Relaxed structures: ZrNi5Si

In ZrNi5Si, one Ni atom in 20 (12-fold site) was replaced by Fe or Pt. All runs used one cell of 28 atoms, in which the atoms and the lattice relaxed.

ZrNi5Si (P4/mmm), relaxed in SOGGA11 (VASP):
{"group": "P4/mmm", "cell": {"a": 3.812, "c": 6.557}, "sites": [["Ni", "1c", 0.5, 0.5, 0], ["Ni", "4i", 0, 0.5, 0.2916], ["Si", "1d", 0.5, 0.5, 0.5], ["Zr", "1a", 0, 0, 0]]}

ZrNi5Si (P4/mmm), relaxed in HSE06 (our DFT code):
{"group": "P4/mmm", "cell": {"a": 3.705, "c": 6.352}, "sites": [["Ni", "1c", 0.5, 0.5, 0], ["Ni", "4i", 0, 0.5, 0.2919], ["Si", "1d", 0.5, 0.5, 0.5], ["Zr", "1a", 0, 0, 0]]}

ZrNi5Si (P4/mmm), relaxed in HISS (our DFT code):
{"group": "P4/mmm", "cell": {"a": 3.69, "c": 6.317}, "sites": [["Ni", "1c", 0.5, 0.5, 0], ["Ni", "4i", 0, 0.5, 0.2926], ["Si", "1d", 0.5, 0.5, 0.5], ["Zr", "1a", 0, 0, 0]]}

Fe substituting for Ni (12-fold site) in ZrNi5Si (P4/mmm), 1 in 20, relaxed in r2SCAN (our DFT code):
{"group": "I4/mmm", "cell": {"a": 7.371, "c": 12.902}, "sites": [["Fe", "2b", 0, 0, 0.5], ["Ni", "2a", 0, 0, 0], ["Ni", "4c", 0, 0.5, 0], ["Ni", "16n", 0, 0.2495, 0.1466], ["Ni", "16n", 0, 0.2511, 0.3522], ["Si", "4d", 0, 0.5, 0.25], ["Si", "4e", 0, 0, 0.2511], ["Zr", "8h", 0.2457, 0.2457, 0.5]]}

Fe substituting for Ni (12-fold site) in ZrNi5Si (P4/mmm), 1 in 20, relaxed in PBEsol (our DFT code):
{"group": "I4/mmm", "cell": {"a": 7.341, "c": 12.853}, "sites": [["Fe", "2a", 0, 0, 0], ["Ni", "2b", 0, 0, 0.5], ["Ni", "4c", 0, 0.5, 0], ["Ni", "16n", 0, 0.2496, 0.354], ["Ni", "16n", 0, 0.251, 0.1474], ["Si", "4d", 0, 0.5, 0.25], ["Si", "4e", 0, 0, 0.2492], ["Zr", "8h", 0.2455, 0.2455, 0]]}

Fe substituting for Ni (12-fold site) in ZrNi5Si (P4/mmm), 1 in 20, relaxed in SOGGA11 (VASP):
{"group": "I4/mmm", "cell": {"a": 7.559, "c": 13.287}, "sites": [["Fe", "2b", 0, 0, 0.5], ["Ni", "2a", 0, 0, 0], ["Ni", "4c", 0, 0.5, 0], ["Ni", "16n", 0, 0.2498, 0.146], ["Ni", "16n", 0, 0.2507, 0.3525], ["Si", "4d", 0, 0.5, 0.25], ["Si", "4e", 0, 0, 0.2505], ["Zr", "8h", 0.2441, 0.2441, 0.5]]}

Fe substituting for Ni (12-fold site) in ZrNi5Si (P4/mmm), 1 in 20, relaxed in HSE06 (our DFT code):
{"group": "I4/mmm", "cell": {"a": 7.344, "c": 12.885}, "sites": [["Fe", "2b", 0, 0, 0.5], ["Ni", "2a", 0, 0, 0], ["Ni", "4c", 0, 0.5, 0], ["Ni", "16n", 0, 0.2491, 0.1466], ["Ni", "16n", 0, 0.2516, 0.3522], ["Si", "4d", 0, 0.5, 0.25], ["Si", "4e", 0, 0, 0.2518], ["Zr", "8h", 0.2446, 0.2446, 0.5]]}

Fe substituting for Ni (12-fold site) in ZrNi5Si (P4/mmm), 1 in 20, relaxed in HISS (our DFT code):
{"group": "I4/mmm", "cell": {"a": 7.312, "c": 12.816}, "sites": [["Fe", "2b", 0, 0, 0.5], ["Ni", "2a", 0, 0, 0], ["Ni", "4c", 0, 0.5, 0], ["Ni", "16n", 0, 0.2489, 0.1472], ["Ni", "16n", 0, 0.2519, 0.3519], ["Si", "4d", 0, 0.5, 0.25], ["Si", "4e", 0, 0, 0.2524], ["Zr", "8h", 0.2446, 0.2446, 0.5]]}

Pt substituting for Ni (12-fold site) in ZrNi5Si (P4/mmm), 1 in 20, relaxed in r2SCAN (our DFT code):
{"group": "I4/mmm", "cell": {"a": 7.477, "c": 12.767}, "sites": [["Ni", "2b", 0, 0, 0.5], ["Ni", "4c", 0, 0.5, 0], ["Ni", "16n", 0, 0.2493, 0.3532], ["Ni", "16n", 0, 0.2528, 0.1474], ["Pt", "2a", 0, 0, 0], ["Si", "4d", 0, 0.5, 0.25], ["Si", "4e", 0, 0, 0.2493], ["Zr", "8h", 0.2453, 0.2453, 0.5]]}

Pt substituting for Ni (12-fold site) in ZrNi5Si (P4/mmm), 1 in 20, relaxed in PBEsol (our DFT code):
{"group": "I4/mmm", "cell": {"a": 7.451, "c": 12.698}, "sites": [["Ni", "2a", 0, 0, 0], ["Ni", "4c", 0, 0.5, 0], ["Ni", "16n", 0, 0.2493, 0.1465], ["Ni", "16n", 0, 0.2529, 0.3532], ["Pt", "2b", 0, 0, 0.5], ["Si", "4d", 0, 0.5, 0.25], ["Si", "4e", 0, 0, 0.251], ["Zr", "8h", 0.2453, 0.2453, 0]]}

Pt substituting for Ni (12-fold site) in ZrNi5Si (P4/mmm), 1 in 20, relaxed in SOGGA11 (VASP):
{"group": "I4/mmm", "cell": {"a": 7.649, "c": 13.157}, "sites": [["Ni", "2b", 0, 0, 0.5], ["Ni", "4c", 0, 0.5, 0], ["Ni", "16n", 0, 0.25, 0.3542], ["Ni", "16n", 0, 0.2513, 0.147], ["Pt", "2a", 0, 0, 0], ["Si", "4d", 0, 0.5, 0.25], ["Si", "4e", 0, 0, 0.2511], ["Zr", "8h", 0.2476, 0.2476, 0.5]]}

Pt substituting for Ni (12-fold site) in ZrNi5Si (P4/mmm), 1 in 20, relaxed in HSE06 (our DFT code):
{"group": "I4/mmm", "cell": {"a": 7.456, "c": 12.744}, "sites": [["Ni", "2a", 0, 0, 0], ["Ni", "4c", 0, 0.5, 0], ["Ni", "16n", 0, 0.2491, 0.1466], ["Ni", "16n", 0, 0.253, 0.3529], ["Pt", "2b", 0, 0, 0.5], ["Si", "4d", 0, 0.5, 0.25], ["Si", "4e", 0, 0, 0.2511], ["Zr", "8h", 0.2452, 0.2452, 0]]}

Pt substituting for Ni (12-fold site) in ZrNi5Si (P4/mmm), 1 in 20, relaxed in HISS (our DFT code):
{"group": "I4/mmm", "cell": {"a": 7.426, "c": 12.678}, "sites": [["Ni", "2a", 0, 0, 0], ["Ni", "4c", 0, 0.5, 0], ["Ni", "16n", 0, 0.2489, 0.147], ["Ni", "16n", 0, 0.2532, 0.3526], ["Pt", "2b", 0, 0, 0.5], ["Si", "4d", 0, 0.5, 0.25], ["Si", "4e", 0, 0, 0.2514], ["Zr", "8h", 0.2451, 0.2451, 0]]}
